Relaxed crystal structures

Na3Mo2N5 (I41), relaxed in r2SCAN:
{"group": "I4_1", "cell": {"a": 12.016, "c": 8.59}, "sites": [["Na", "4a", 0, 0, 0], ["Na", "4a", 0, 0, 0.4145], ["Na", "8b", 0.0718, 0.2022, 0.6748], ["Na", "8b", 0.1064, 0.7255, 0.4149], ["Mo", "8b", 0.0889, 0.6885, 0.9881], ["Mo", "8b", 0.0979, 0.2151, 0.2058], ["N", "8b", 0.0231, 0.8627, 0.2189], ["N", "8b", 0.0679, 0.3203, 0.0465], ["N", "8b", 0.0948, 0.8863, 0.5899], ["N", "8b", 0.1159, 0.2813, 0.4067], ["N", "8b", 0.1389, 0.8281, 0.9119]]}

TiMoN2 (Pnma), relaxed in r2SCAN:
{"group": "Pnma", "cell": {"a": 5.375, "b": 2.906, "c": 10.152}, "sites": [["Ti", "4c", 0.1003, 0.25, 0.1519], ["Mo", "4c", 0.4217, 0.25, 0.9041], ["N", "4c", 0.142, 0.25, 0.759], ["N", "4c", 0.287, 0.25, 0.5056]]}

LiBa4Mo2N7 (P2/c), relaxed in r2SCAN:
{"group": "P2/c", "cell": {"a": 10.401, "b": 6.456, "c": 17.253, "beta": 117.31}, "sites": [["Li", "4g", 0.1352, 0.0367, 0.2604], ["Ba", "2e", 0, 0.5112, 0.25], ["Ba", "2f", 0.5, 0.8089, 0.25], ["Ba", "4g", 0.1972, 0.3511, 0.1208], ["Ba", "4g", 0.2408, 0.2202, 0.4843], ["Ba", "4g", 0.3465, 0.2717, 0.9251], ["Mo", "4g", 0.019, 0.1695, 0.5985], ["Mo", "4g", 0.4526, 0.2726, 0.3461], ["N", "2a", 0, 0, 0], ["N", "2f", 0.5, 0.2582, 0.25], ["N", "4g", 0.0682, 0.0268, 0.8473], ["N", "4g", 0.0743, 0.4217, 0.934], ["N", "4g", 0.2079, 0.2185, 0.6758], ["N", "4g", 0.2565, 0.3145, 0.307], ["N", "4g", 0.444, 0.4878, 0.0831], ["N", "4g", 0.4807, 0.0333, 0.0908]]}

ZrMoN2 (Pnma), relaxed in r2SCANh:
{"group": "Pnma", "cell": {"a": 5.509, "b": 3.04, "c": 10.44}, "sites": [["Zr", "4c", 0.0879, 0.25, 0.1524], ["Mo", "4c", 0.4297, 0.25, 0.9074], ["N", "4c", 0.1599, 0.25, 0.7549], ["N", "4c", 0.2771, 0.25, 0.5003]]}
